Relaxed structures from a DFT study of these cases:
- (tert-butyl)(dimethylamino)dimethylsilane adsorbed on bare TiN(100)
- the reaction SiMe2(tBu)(NMe2) → C8H20NSi* + H* (by C-H scission, with the H going to the surface's N; SiMe2(tBu)(NMe2) = (tert-butyl)(dimethylamino)dimethylsilane) on bare TiN(100)
- the reaction SiMe2(tBu)(NMe2) → SiMe2(tBu)* + NMe2* (SiMe2(tBu)(NMe2) = (tert-butyl)(dimethylamino)dimethylsilane) on bare TiN(100)
- the reaction SiMe2(tBu)(NMe2) → C8H20NSi* + H* (by C-H scission, on the surface's metal atoms; SiMe2(tBu)(NMe2) = (tert-butyl)(dimethylamino)dimethylsilane) on bare TiN(100)

They can include metastable forms and reference structures, such as a clean host or a free molecule. Learned potentials proposed many of the starting structures, and made any amorphous part.

A slab (C8H21N53SiTi52), relaxed in r2SCAN+rVV10 with the first 52 atoms held:
135
Lattice="10.77 0 0 0 10.77 0 0 0 27.5" pbc="T T F"
N 0 0 6
Ti 2.071 0.414 6
N 4.142 0.828 6
Ti 6.214 1.243 6
N 8.285 1.657 6
Ti 10.356 2.071 6
N 1.657 2.485 6
Ti 3.728 2.9 6
N 5.799 3.314 6
Ti 7.87 3.728 6
N 9.942 4.142 6
Ti 1.243 4.557 6
N 3.314 4.971 6
Ti 5.385 5.385 6
N 7.456 5.799 6
Ti 9.527 6.214 6
N 0.828 6.628 6
Ti 2.9 7.042 6
N 4.971 7.456 6
Ti 7.042 7.87 6
N 9.113 8.285 6
Ti 0.414 8.699 6
N 2.485 9.113 6
Ti 4.557 9.527 6
N 6.628 9.942 6
Ti 8.699 10.356 6
Ti 0 0 8.112
N 2.071 0.414 8.112
Ti 4.142 0.828 8.112
N 6.214 1.243 8.112
Ti 8.285 1.657 8.112
N 10.356 2.071 8.112
Ti 1.657 2.485 8.112
N 3.728 2.9 8.112
Ti 5.799 3.314 8.112
N 7.87 3.728 8.112
Ti 9.942 4.142 8.112
N 1.243 4.557 8.112
Ti 3.314 4.971 8.112
N 5.385 5.385 8.112
Ti 7.456 5.799 8.112
N 9.527 6.214 8.112
Ti 0.828 6.628 8.112
N 2.9 7.042 8.112
Ti 4.971 7.456 8.112
N 7.042 7.87 8.112
Ti 9.113 8.285 8.112
N 0.414 8.699 8.112
Ti 2.485 9.113 8.112
N 4.557 9.527 8.112
Ti 6.628 9.942 8.112
N 8.699 10.356 8.112
Ti 2.072 0.412 10.225
N 4.142 0.828 10.24
Ti 6.214 1.242 10.227
N 8.285 1.657 10.239
Ti 10.357 2.066 10.225
N 1.657 2.486 10.24
Ti 3.727 2.9 10.226
N 5.799 3.315 10.24
Ti 7.868 3.739 10.226
N 9.941 4.144 10.236
Ti 1.242 4.563 10.228
N 3.315 4.971 10.241
Ti 5.391 5.387 10.231
N 7.458 5.802 10.237
Ti 9.524 6.23 10.245
N 0.825 6.627 10.237
Ti 2.891 7.04 10.229
N 4.972 7.456 10.242
Ti 7.058 7.867 10.243
Ti 0.402 8.69 10.243
N 2.484 9.111 10.241
Ti 4.561 9.526 10.224
N 6.629 9.939 10.236
Ti 8.702 10.341 10.231
N 0.001 10.766 10.236
N 9.113 8.286 10.256
Ti 0.007 0.004 12.231
Ti 4.142 0.828 12.236
Ti 8.283 1.662 12.227
Ti 1.658 2.484 12.235
Ti 5.798 3.312 12.236
Ti 9.945 4.132 12.222
Ti 3.316 4.97 12.237
Ti 7.459 5.793 12.249
Ti 0.829 6.621 12.249
Ti 4.965 7.455 12.233
Ti 2.492 9.115 12.232
Ti 6.62 9.944 12.231
Ti 9.11 8.296 12.323
N 2.074 0.415 12.396
N 6.213 1.244 12.397
N 10.356 2.071 12.396
N 3.729 2.899 12.393
N 7.873 3.723 12.389
N 1.244 4.549 12.39
N 5.381 5.382 12.396
N 9.529 6.208 12.383
N 2.903 7.041 12.395
N 7.033 7.873 12.386
N 0.421 8.705 12.386
N 4.555 9.527 12.396
N 8.696 10.368 12.361
H 7.29 6.467 14.539
H 0.719 7.308 14.534
H 7.562 10.108 14.627
H 9.848 10.564 14.625
H 8.35 5.043 14.712
H 0.306 5.585 14.733
N 9.04 8.656 14.977
H 6.924 8.507 15.068
H 0.283 9.328 15.056
C 7.967 5.933 15.219
C 0.308 6.56 15.226
C 7.716 9.228 15.266
C 10.046 9.691 15.261
Si 9.353 7.08 15.759
H 7.35 5.589 16.051
H 1.012 6.5 16.059
H 7.635 9.575 16.303
H 9.996 10.041 16.299
H 8.904 4.923 17.701
H 10.632 5.292 17.716
C 9.348 7.078 17.676
H 7.166 6.887 17.862
H 0.647 7.798 17.865
C 9.655 5.622 18.076
H 7.769 8.521 18.141
H 10.195 9.038 18.158
C 7.993 7.463 18.282
C 10.427 7.98 18.289
H 9.663 5.538 19.169
H 8.004 7.276 19.362
H 10.495 7.795 19.368

A slab (C8H21N53SiTi52), relaxed in r2SCAN+rVV10 with the first 52 atoms held:
135
Lattice="10.77 0 0 0 10.77 0 0 0 27.5" pbc="T T F"
N 0 0 6
Ti 2.071 0.414 6
N 4.142 0.828 6
Ti 6.214 1.243 6
N 8.285 1.657 6
Ti 10.356 2.071 6
N 1.657 2.485 6
Ti 3.728 2.9 6
N 5.799 3.314 6
Ti 7.87 3.728 6
N 9.942 4.142 6
Ti 1.243 4.557 6
N 3.314 4.971 6
Ti 5.385 5.385 6
N 7.456 5.799 6
Ti 9.527 6.214 6
N 0.828 6.628 6
Ti 2.9 7.042 6
N 4.971 7.456 6
Ti 7.042 7.87 6
N 9.113 8.285 6
Ti 0.414 8.699 6
N 2.485 9.113 6
Ti 4.557 9.527 6
N 6.628 9.942 6
Ti 8.699 10.356 6
Ti 0 0 8.112
N 2.071 0.414 8.112
Ti 4.142 0.828 8.112
N 6.214 1.243 8.112
Ti 8.285 1.657 8.112
N 10.356 2.071 8.112
Ti 1.657 2.485 8.112
N 3.728 2.9 8.112
Ti 5.799 3.314 8.112
N 7.87 3.728 8.112
Ti 9.942 4.142 8.112
N 1.243 4.557 8.112
Ti 3.314 4.971 8.112
N 5.385 5.385 8.112
Ti 7.456 5.799 8.112
N 9.527 6.214 8.112
Ti 0.828 6.628 8.112
N 2.9 7.042 8.112
Ti 4.971 7.456 8.112
N 7.042 7.87 8.112
Ti 9.113 8.285 8.112
N 0.414 8.699 8.112
Ti 2.485 9.113 8.112
N 4.557 9.527 8.112
Ti 6.628 9.942 8.112
N 8.699 10.356 8.112
N 10.768 0.001 10.243
Ti 2.079 0.416 10.23
N 4.145 0.828 10.237
Ti 6.215 1.226 10.245
N 8.283 1.655 10.237
Ti 10.353 2.069 10.23
N 1.657 2.485 10.241
Ti 3.731 2.894 10.229
N 5.801 3.312 10.236
Ti 7.872 3.72 10.226
N 9.942 4.141 10.241
Ti 1.242 4.557 10.226
N 3.314 4.97 10.241
Ti 5.384 5.389 10.224
N 7.455 5.8 10.238
Ti 9.526 6.214 10.227
N 0.828 6.629 10.24
Ti 2.899 7.045 10.225
N 4.97 7.459 10.236
Ti 7.039 7.885 10.231
N 9.112 8.287 10.236
Ti 0.41 8.701 10.225
N 2.487 9.115 10.241
Ti 4.57 9.536 10.243
Ti 8.683 10.358 10.242
N 6.628 9.941 10.256
Ti 0.006 0.003 12.233
Ti 8.282 1.663 12.245
Ti 1.655 2.486 12.236
Ti 5.799 3.326 12.223
Ti 9.942 4.144 12.236
Ti 3.313 4.971 12.235
Ti 7.458 5.795 12.226
Ti 0.829 6.627 12.235
Ti 4.964 7.45 12.231
Ti 9.122 8.283 12.232
Ti 2.479 9.111 12.232
Ti 4.142 0.835 12.251
Ti 6.628 9.928 12.323
N 2.068 0.416 12.396
N 6.213 1.248 12.381
N 10.359 2.074 12.395
N 3.728 2.907 12.389
N 7.869 3.732 12.391
N 1.242 4.557 12.393
N 5.386 5.385 12.396
N 9.528 6.213 12.397
N 2.897 7.041 12.396
N 7.045 7.859 12.361
N 0.415 8.7 12.396
N 4.55 9.52 12.386
N 8.707 10.354 12.387
H 4.19 0.114 14.548
H 8.391 1.01 14.557
H 4.667 1.832 14.631
H 5.904 7.649 14.614
H 8.187 8.136 14.631
H 7.369 2.443 14.834
N 6.687 9.566 14.975
H 8.8 9.754 15.039
H 4.687 8.86 15.083
C 4.627 0.892 15.189
C 7.735 1.514 15.279
C 5.704 8.511 15.263
C 8.024 9.022 15.259
Si 6.334 0.36 15.765
H 3.924 1.039 16.011
H 8.372 1.786 16.124
H 5.781 8.151 16.297
H 8.124 8.693 16.3
C 6.271 0.332 17.682
H 5.114 2.205 17.679
H 6.86 2.448 17.794
H 4.152 10.526 17.806
H 8.456 0.368 17.929
C 6.037 1.797 18.098
H 5.275 9.191 18.078
H 7.727 9.551 18.189
C 5.118 10.259 18.241
C 7.577 10.623 18.325
H 5.957 1.858 19.189
H 5.04 10.413 19.324
H 7.549 0.04 19.406

A slab (C8H21N53SiTi52), relaxed in r2SCAN+rVV10 with the first 52 atoms held:
135
Lattice="10.77 0 0 0 10.77 0 0 0 27.5" pbc="T T F"
N 0 0 6
Ti 2.071 0.414 6
N 4.142 0.828 6
Ti 6.214 1.243 6
N 8.285 1.657 6
Ti 10.356 2.071 6
N 1.657 2.485 6
Ti 3.728 2.9 6
N 5.799 3.314 6
Ti 7.87 3.728 6
N 9.942 4.142 6
Ti 1.243 4.557 6
N 3.314 4.971 6
Ti 5.385 5.385 6
N 7.456 5.799 6
Ti 9.527 6.214 6
N 0.828 6.628 6
Ti 2.9 7.042 6
N 4.971 7.456 6
Ti 7.042 7.87 6
N 9.113 8.285 6
Ti 0.414 8.699 6
N 2.485 9.113 6
Ti 4.557 9.527 6
N 6.628 9.942 6
Ti 8.699 10.356 6
Ti 0 0 8.112
N 2.071 0.414 8.112
Ti 4.142 0.828 8.112
N 6.214 1.243 8.112
Ti 8.285 1.657 8.112
N 10.356 2.071 8.112
Ti 1.657 2.485 8.112
N 3.728 2.9 8.112
Ti 5.799 3.314 8.112
N 7.87 3.728 8.112
Ti 9.942 4.142 8.112
N 1.243 4.557 8.112
Ti 3.314 4.971 8.112
N 5.385 5.385 8.112
Ti 7.456 5.799 8.112
N 9.527 6.214 8.112
Ti 0.828 6.628 8.112
N 2.9 7.042 8.112
Ti 4.971 7.456 8.112
N 7.042 7.87 8.112
Ti 9.113 8.285 8.112
N 0.414 8.699 8.112
Ti 2.485 9.113 8.112
N 4.557 9.527 8.112
Ti 6.628 9.942 8.112
N 8.699 10.356 8.112
N 0.001 -0.001 10.241
Ti 2.074 0.414 10.225
N 4.143 0.827 10.243
Ti 6.214 1.237 10.228
N 8.285 1.658 10.242
Ti 10.356 2.07 10.226
N 1.657 2.486 10.24
Ti 3.727 2.9 10.225
N 5.799 3.314 10.241
Ti 7.869 3.734 10.229
N 9.94 4.143 10.242
Ti 1.241 4.558 10.225
N 3.314 4.971 10.24
Ti 5.389 5.39 10.232
N 7.456 5.8 10.24
Ti 9.52 6.217 10.235
N 0.827 6.628 10.244
Ti 2.903 7.043 10.23
N 4.971 7.456 10.24
Ti 7.042 7.87 10.242
N 9.113 8.285 10.236
Ti 0.412 8.697 10.228
N 2.487 9.113 10.244
Ti 4.564 9.523 10.235
N 6.629 9.94 10.235
Ti 8.696 10.351 10.229
Ti 0.002 0.002 12.234
Ti 4.141 0.827 12.238
Ti 8.286 1.661 12.235
Ti 1.657 2.484 12.236
Ti 5.797 3.309 12.234
Ti 9.942 4.144 12.238
Ti 3.311 4.967 12.233
Ti 7.454 5.796 12.25
Ti 0.829 6.628 12.238
Ti 4.968 7.454 12.249
Ti 9.117 8.288 12.243
Ti 2.485 9.114 12.239
Ti 6.632 9.947 12.243
N 2.071 0.416 12.393
N 6.215 1.244 12.395
N 10.357 2.072 12.394
N 3.727 2.898 12.394
N 7.87 3.725 12.392
N 1.243 4.555 12.392
N 5.381 5.379 12.377
N 9.53 6.212 12.395
N 2.897 7.04 12.393
N 7.042 7.871 12.383
N 0.416 8.702 12.395
N 4.553 9.529 12.395
N 8.703 10.362 12.379
H 8.922 8.205 14.559
H 6.627 9.73 14.564
H 7.629 6.431 14.703
H 5.487 7.847 14.716
H 6.628 4.968 14.872
H 4.537 6.35 14.882
H 7.695 0.176 15.293
H 9.63 9.661 15.286
C 7.15 5.758 15.427
C 5.062 7.137 15.438
C 9.075 8.745 15.517
C 7.068 10.077 15.522
H 7.946 5.28 16.002
H 4.313 7.678 16.022
H 9.705 8.101 16.131
H 6.231 10.405 16.141
N 7.833 9.049 16.184
C 6.16 6.523 16.317
H 4.989 4.747 16.741
C 5.513 5.535 17.295
Si 7.077 7.904 17.258
H 9.093 6.499 17.779
H 5 9.213 17.79
H 6.256 5.048 17.932
H 4.78 6.024 17.942
C 8.414 7.153 18.328
C 5.868 8.839 18.335
H 9.011 7.937 18.798
H 6.36 9.692 18.808
H 7.965 6.556 19.126
H 5.495 8.19 19.131

A slab (C8H21N53SiTi52), relaxed in r2SCAN+rVV10 with the first 52 atoms held:
135
Lattice="10.77 0 0 0 10.77 0 0 0 27.5" pbc="T T F"
N 0 0 6
Ti 2.071 0.414 6
N 4.142 0.828 6
Ti 6.214 1.243 6
N 8.285 1.657 6
Ti 10.356 2.071 6
N 1.657 2.485 6
Ti 3.728 2.9 6
N 5.799 3.314 6
Ti 7.87 3.728 6
N 9.942 4.142 6
Ti 1.243 4.557 6
N 3.314 4.971 6
Ti 5.385 5.385 6
N 7.456 5.799 6
Ti 9.527 6.214 6
N 0.828 6.628 6
Ti 2.9 7.042 6
N 4.971 7.456 6
Ti 7.042 7.87 6
N 9.113 8.285 6
Ti 0.414 8.699 6
N 2.485 9.113 6
Ti 4.557 9.527 6
N 6.628 9.942 6
Ti 8.699 10.356 6
Ti 0 0 8.112
N 2.071 0.414 8.112
Ti 4.142 0.828 8.112
N 6.214 1.243 8.112
Ti 8.285 1.657 8.112
N 10.356 2.071 8.112
Ti 1.657 2.485 8.112
N 3.728 2.9 8.112
Ti 5.799 3.314 8.112
N 7.87 3.728 8.112
Ti 9.942 4.142 8.112
N 1.243 4.557 8.112
Ti 3.314 4.971 8.112
N 5.385 5.385 8.112
Ti 7.456 5.799 8.112
N 9.527 6.214 8.112
Ti 0.828 6.628 8.112
N 2.9 7.042 8.112
Ti 4.971 7.456 8.112
N 7.042 7.87 8.112
Ti 9.113 8.285 8.112
N 0.414 8.699 8.112
Ti 2.485 9.113 8.112
N 4.557 9.527 8.112
Ti 6.628 9.942 8.112
N 8.699 10.356 8.112
N 0 0 10.238
Ti 2.07 0.414 10.24
N 4.141 0.828 10.238
Ti 6.209 1.241 10.231
N 8.284 1.657 10.243
Ti 10.359 2.066 10.233
N 1.657 2.485 10.237
Ti 3.727 2.894 10.231
N 5.8 3.313 10.241
Ti 7.871 3.728 10.226
N 9.942 4.141 10.241
Ti 1.245 4.554 10.226
N 3.315 4.97 10.241
Ti 5.386 5.383 10.226
N 7.457 5.799 10.241
Ti 9.527 6.215 10.225
N 0.828 6.628 10.241
Ti 2.9 7.044 10.227
N 4.97 7.457 10.241
Ti 7.041 7.872 10.227
N 9.113 8.286 10.242
Ti 0.416 8.704 10.233
N 2.485 9.114 10.237
Ti 4.553 9.532 10.233
N 6.628 9.942 10.244
Ti 8.702 10.357 10.23
Ti 10.762 0 12.25
Ti 4.145 0.831 12.25
Ti 8.283 1.659 12.238
Ti 1.66 2.494 12.237
Ti 5.8 3.316 12.236
Ti 9.94 4.143 12.236
Ti 3.315 4.973 12.237
Ti 7.457 5.799 12.237
Ti 0.827 6.624 12.235
Ti 4.973 7.455 12.237
Ti 9.112 8.281 12.238
Ti 2.488 9.102 12.237
Ti 6.629 9.942 12.24
N 2.07 0.413 12.373
N 6.216 1.244 12.395
N 10.353 2.075 12.391
N 3.729 2.905 12.383
N 7.87 3.729 12.393
N 1.243 4.558 12.389
N 5.386 5.386 12.393
N 9.527 6.213 12.393
N 2.9 7.039 12.39
N 7.043 7.87 12.394
N 0.414 8.694 12.391
N 4.558 9.524 12.39
N 8.696 10.355 12.394
H 0.832 0.083 14.453
H 3.394 0.448 14.503
H 1.618 2.376 14.8
H 1.684 8.714 14.849
H 4.576 1.685 15.018
H 3.455 8.653 15.067
C 0.297 0.067 15.412
C 3.899 0.896 15.37
H 2.879 3.443 15.436
H 10.429 0.952 15.455
H 10.439 9.946 15.458
C 2.482 8.493 15.565
C 2.157 2.664 15.712
H 4.507 0.111 15.825
H 2.417 7.421 15.792
C 2.865 1.466 16.352
H 1.419 3.114 16.384
Si 1.6 0.084 16.758
N 2.328 9.281 16.77
H 4.356 2.69 17.347
H 4.332 9.061 17.462
C 3.6 1.941 17.61
C 3.29 8.909 17.787
H 3.183 7.848 18.046
H 4.117 1.119 18.113
H 2.918 2.399 18.331
C 0.817 0.421 18.422
H 0.369 1.418 18.434
H 0.026 10.466 18.624
H 3.135 9.489 18.698
H 1.531 0.379 19.246

A slab (C8H21N53SiTi52), relaxed in r2SCAN+rVV10 with the first 52 atoms held:
135
Lattice="10.77 0 0 0 10.77 0 0 0 27.5" pbc="T T F"
N 0 0 6
Ti 2.071 0.414 6
N 4.142 0.828 6
Ti 6.214 1.243 6
N 8.285 1.657 6
Ti 10.356 2.071 6
N 1.657 2.485 6
Ti 3.728 2.9 6
N 5.799 3.314 6
Ti 7.87 3.728 6
N 9.942 4.142 6
Ti 1.243 4.557 6
N 3.314 4.971 6
Ti 5.385 5.385 6
N 7.456 5.799 6
Ti 9.527 6.214 6
N 0.828 6.628 6
Ti 2.9 7.042 6
N 4.971 7.456 6
Ti 7.042 7.87 6
N 9.113 8.285 6
Ti 0.414 8.699 6
N 2.485 9.113 6
Ti 4.557 9.527 6
N 6.628 9.942 6
Ti 8.699 10.356 6
Ti 0 0 8.112
N 2.071 0.414 8.112
Ti 4.142 0.828 8.112
N 6.214 1.243 8.112
Ti 8.285 1.657 8.112
N 10.356 2.071 8.112
Ti 1.657 2.485 8.112
N 3.728 2.9 8.112
Ti 5.799 3.314 8.112
N 7.87 3.728 8.112
Ti 9.942 4.142 8.112
N 1.243 4.557 8.112
Ti 3.314 4.971 8.112
N 5.385 5.385 8.112
Ti 7.456 5.799 8.112
N 9.527 6.214 8.112
Ti 0.828 6.628 8.112
N 2.9 7.042 8.112
Ti 4.971 7.456 8.112
N 7.042 7.87 8.112
Ti 9.113 8.285 8.112
N 0.414 8.699 8.112
Ti 2.485 9.113 8.112
N 4.557 9.527 8.112
Ti 6.628 9.942 8.112
N 8.699 10.356 8.112
N 0 0 10.24
Ti 2.075 0.414 10.225
N 4.145 0.827 10.241
Ti 6.215 1.235 10.229
N 8.284 1.657 10.241
Ti 10.356 2.071 10.225
N 1.658 2.486 10.24
Ti 3.73 2.903 10.224
N 5.799 3.316 10.242
Ti 7.868 3.732 10.23
N 9.941 4.142 10.24
Ti 1.243 4.558 10.226
N 3.316 4.972 10.236
Ti 5.388 5.401 10.244
N 7.454 5.8 10.237
Ti 9.517 6.212 10.227
N 0.829 6.628 10.239
Ti 2.915 7.044 10.231
Ti 7.026 7.867 10.245
N 9.111 8.283 10.236
Ti 0.419 8.699 10.224
N 2.489 9.113 10.236
Ti 4.565 9.514 10.243
N 6.628 9.939 10.237
Ti 8.694 10.353 10.228
N 4.97 7.456 10.257
Ti 0.001 0.001 12.234
Ti 4.141 0.835 12.232
Ti 8.286 1.659 12.236
Ti 1.657 2.485 12.235
Ti 5.801 3.308 12.233
Ti 9.943 4.141 12.235
Ti 3.312 4.962 12.231
Ti 7.462 5.802 12.249
Ti 0.825 6.626 12.227
Ti 9.125 8.287 12.223
Ti 2.48 9.12 12.231
Ti 6.635 9.942 12.248
Ti 4.958 7.454 12.323
N 2.071 0.417 12.396
N 6.215 1.246 12.395
N 10.357 2.072 12.393
N 3.728 2.898 12.396
N 7.873 3.725 12.395
N 1.242 4.556 12.396
N 5.382 5.376 12.388
N 9.532 6.215 12.39
N 2.888 7.039 12.362
N 7.048 7.872 12.383
N 0.415 8.699 12.396
N 4.551 9.534 12.385
N 8.706 10.357 12.39
H 6.782 5.648 14.527
H 5.949 9.834 14.527
H 3.151 5.906 14.631
H 2.688 8.193 14.63
H 8.218 6.687 14.727
H 7.674 9.421 14.726
N 4.598 7.39 14.979
H 3.925 9.402 15.046
H 4.751 5.275 15.086
C 7.318 6.311 15.22
C 6.698 9.425 15.219
C 4.027 6.067 15.273
C 3.564 8.397 15.261
Si 6.176 7.703 15.757
H 6.758 10.132 16.049
H 7.643 5.681 16.051
H 3.675 5.993 16.309
H 3.219 8.354 16.302
H 8.335 7.252 17.684
C 6.181 7.705 17.675
H 7.972 8.981 17.713
H 6.356 5.522 17.877
H 5.472 9.78 17.853
C 7.64 8.003 18.069
H 4.726 6.139 18.15
H 4.229 8.566 18.164
C 5.786 6.357 18.29
C 5.289 8.794 18.285
H 7.731 8.003 19.161
H 5.972 6.375 19.37
H 5.482 8.869 19.362

A slab (C8H21N53SiTi52), relaxed in r2SCAN+rVV10 with the first 52 atoms held:
135
Lattice="10.77 0 0 0 10.77 0 0 0 27.5" pbc="T T F"
N 0 0 6
Ti 2.071 0.414 6
N 4.142 0.828 6
Ti 6.214 1.243 6
N 8.285 1.657 6
Ti 10.356 2.071 6
N 1.657 2.485 6
Ti 3.728 2.9 6
N 5.799 3.314 6
Ti 7.87 3.728 6
N 9.942 4.142 6
Ti 1.243 4.557 6
N 3.314 4.971 6
Ti 5.385 5.385 6
N 7.456 5.799 6
Ti 9.527 6.214 6
N 0.828 6.628 6
Ti 2.9 7.042 6
N 4.971 7.456 6
Ti 7.042 7.87 6
N 9.113 8.285 6
Ti 0.414 8.699 6
N 2.485 9.113 6
Ti 4.557 9.527 6
N 6.628 9.942 6
Ti 8.699 10.356 6
Ti 0 0 8.112
N 2.071 0.414 8.112
Ti 4.142 0.828 8.112
N 6.214 1.243 8.112
Ti 8.285 1.657 8.112
N 10.356 2.071 8.112
Ti 1.657 2.485 8.112
N 3.728 2.9 8.112
Ti 5.799 3.314 8.112
N 7.87 3.728 8.112
Ti 9.942 4.142 8.112
N 1.243 4.557 8.112
Ti 3.314 4.971 8.112
N 5.385 5.385 8.112
Ti 7.456 5.799 8.112
N 9.527 6.214 8.112
Ti 0.828 6.628 8.112
N 2.9 7.042 8.112
Ti 4.971 7.456 8.112
N 7.042 7.87 8.112
Ti 9.113 8.285 8.112
N 0.414 8.699 8.112
Ti 2.485 9.113 8.112
N 4.557 9.527 8.112
Ti 6.628 9.942 8.112
N 8.699 10.356 8.112
N 0 -0.001 10.242
Ti 2.074 0.415 10.226
N 4.143 0.827 10.242
Ti 6.213 1.237 10.23
N 8.284 1.658 10.241
Ti 10.357 2.071 10.227
N 1.657 2.485 10.241
Ti 3.728 2.899 10.227
N 5.799 3.314 10.244
Ti 7.869 3.73 10.229
N 9.941 4.142 10.242
Ti 1.242 4.557 10.227
N 3.314 4.97 10.24
Ti 5.387 5.391 10.232
N 7.456 5.8 10.243
Ti 9.523 6.213 10.227
N 0.828 6.628 10.242
Ti 2.904 7.043 10.23
N 4.97 7.456 10.238
Ti 7.035 7.873 10.238
N 9.112 8.285 10.241
Ti 0.415 8.698 10.224
N 2.487 9.113 10.242
Ti 4.564 9.523 10.237
N 6.628 9.941 10.234
Ti 8.694 10.356 10.229
Ti 0 0.001 12.237
Ti 4.141 0.828 12.239
Ti 8.287 1.661 12.235
Ti 1.657 2.484 12.237
Ti 5.799 3.312 12.238
Ti 9.941 4.144 12.238
Ti 3.311 4.966 12.234
Ti 7.456 5.8 12.244
Ti 0.828 6.627 12.237
Ti 9.118 8.283 12.234
Ti 2.482 9.114 12.236
Ti 6.631 9.948 12.245
Ti 4.967 7.453 12.253
N 2.071 0.415 12.395
N 6.214 1.246 12.391
N 10.356 2.072 12.393
N 3.727 2.899 12.395
N 7.871 3.728 12.395
N 1.242 4.556 12.392
N 5.384 5.379 12.383
N 9.528 6.214 12.395
N 2.894 7.04 12.386
N 7.045 7.87 12.381
N 0.414 8.699 12.394
N 4.552 9.528 12.385
N 8.704 10.359 12.387
H 6.86 9.679 14.491
H 4.615 6.313 14.736
H 5.021 8.055 14.653
H 7.488 7.425 15.035
H 4.386 10.35 15.004
H 7.004 5.727 15.126
H 7.142 0.532 15.167
C 4.743 7.23 15.326
C 7.039 10.243 15.434
C 7.139 6.646 15.718
H 3.765 7.486 15.746
H 7.999 9.887 15.813
H 4.936 1.025 15.873
C 4.758 10.716 15.976
H 7.931 6.445 16.445
C 5.816 7.019 16.401
N 5.979 10.047 16.387
H 5.32 4.932 16.724
H 3.969 10.575 16.714
C 5.389 5.859 17.307
Si 5.983 8.636 17.405
H 8.467 8.619 17.725
H 4.412 6.035 17.762
H 6.109 5.685 18.112
H 3.575 8.613 18.101
C 7.586 8.603 18.368
C 4.54 8.783 18.584
H 7.649 7.699 18.979
H 7.646 9.464 19.038
H 4.516 9.772 19.045
H 4.637 8.047 19.385

A slab (C8H21N53SiTi52), relaxed in r2SCAN+rVV10 with the first 52 atoms held:
135
Lattice="10.77 0 0 0 10.77 0 0 0 27.5" pbc="T T F"
N 0 0 6
Ti 2.071 0.414 6
N 4.142 0.828 6
Ti 6.214 1.243 6
N 8.285 1.657 6
Ti 10.356 2.071 6
N 1.657 2.485 6
Ti 3.728 2.9 6
N 5.799 3.314 6
Ti 7.87 3.728 6
N 9.942 4.142 6
Ti 1.243 4.557 6
N 3.314 4.971 6
Ti 5.385 5.385 6
N 7.456 5.799 6
Ti 9.527 6.214 6
N 0.828 6.628 6
Ti 2.9 7.042 6
N 4.971 7.456 6
Ti 7.042 7.87 6
N 9.113 8.285 6
Ti 0.414 8.699 6
N 2.485 9.113 6
Ti 4.557 9.527 6
N 6.628 9.942 6
Ti 8.699 10.356 6
Ti 0 0 8.112
N 2.071 0.414 8.112
Ti 4.142 0.828 8.112
N 6.214 1.243 8.112
Ti 8.285 1.657 8.112
N 10.356 2.071 8.112
Ti 1.657 2.485 8.112
N 3.728 2.9 8.112
Ti 5.799 3.314 8.112
N 7.87 3.728 8.112
Ti 9.942 4.142 8.112
N 1.243 4.557 8.112
Ti 3.314 4.971 8.112
N 5.385 5.385 8.112
Ti 7.456 5.799 8.112
N 9.527 6.214 8.112
Ti 0.828 6.628 8.112
N 2.9 7.042 8.112
Ti 4.971 7.456 8.112
N 7.042 7.87 8.112
Ti 9.113 8.285 8.112
N 0.414 8.699 8.112
Ti 2.485 9.113 8.112
N 4.557 9.527 8.112
Ti 6.628 9.942 8.112
N 8.699 10.356 8.112
Ti 2.067 0.407 10.229
N 4.141 0.83 10.235
Ti 6.213 1.246 10.218
N 8.285 1.656 10.234
Ti 10.357 2.063 10.232
N 1.656 2.489 10.235
Ti 3.728 2.901 10.218
N 5.799 3.316 10.234
Ti 7.866 3.736 10.213
N 9.94 4.143 10.237
Ti 1.24 4.575 10.221
N 3.314 4.972 10.238
Ti 5.385 5.385 10.218
N 7.462 5.803 10.235
Ti 9.548 6.239 10.241
Ti 2.866 7.037 10.233
N 4.971 7.455 10.239
Ti 7.066 7.872 10.241
Ti 0.41 8.671 10.247
N 2.484 9.109 10.238
Ti 4.555 9.526 10.226
N 6.629 9.942 10.234
Ti 8.711 10.339 10.231
N 0.004 10.762 10.238
N 0.826 6.624 10.262
N 9.117 8.287 10.261
Ti 10.765 0.099 12.232
Ti 4.145 0.849 12.23
Ti 8.265 1.665 12.223
Ti 1.668 2.502 12.227
Ti 5.799 3.316 12.23
Ti 9.923 4.11 12.227
Ti 3.339 4.972 12.233
Ti 7.455 5.777 12.231
Ti 4.995 7.446 12.227
Ti 2.59 9.133 12.222
Ti 6.6 9.954 12.229
N 9.516 6.203 12.349
Ti 9.011 8.296 12.331
N 2.078 0.419 12.394
N 6.211 1.25 12.39
N 10.349 2.079 12.411
N 3.734 2.901 12.387
N 7.864 3.725 12.379
N 1.248 4.538 12.391
N 5.383 5.379 12.39
Ti 0.825 6.491 12.419
N 2.911 7.046 12.37
N 7.031 7.866 12.4
N 0.423 8.755 12.442
N 4.565 9.533 12.405
N 8.689 10.373 12.359
H 0.462 8.405 13.414
H 7.817 6.057 14.62
H 9.683 10.61 14.601
C 0.7 6.704 14.668
H 7.451 9.777 14.76
H 0.98 5.669 14.915
N 9.176 8.576 14.875
H 7.125 8.058 15.039
H 8.958 4.787 15.081
H 1.527 7.318 15.051
H 0.286 9.564 15.067
C 9.991 9.755 15.217
C 7.795 8.877 15.29
C 8.552 5.758 15.375
Si 9.907 7.057 15.564
H 7.992 5.612 16.302
H 9.853 10.047 16.265
H 7.721 9.092 16.361
H 1.594 7.647 17.286
H 0.589 5.304 17.368
C 10.235 7.185 17.464
H 0.588 9.074 17.552
H 9.657 5.087 17.799
C 0.707 8.019 17.803
C 10.522 5.742 17.919
H 8.115 7.204 18.046
H 8.897 8.787 18.122
C 9.052 7.717 18.279
H 0.905 7.963 18.88
H 0.02 5.739 18.982
H 9.242 7.576 19.35
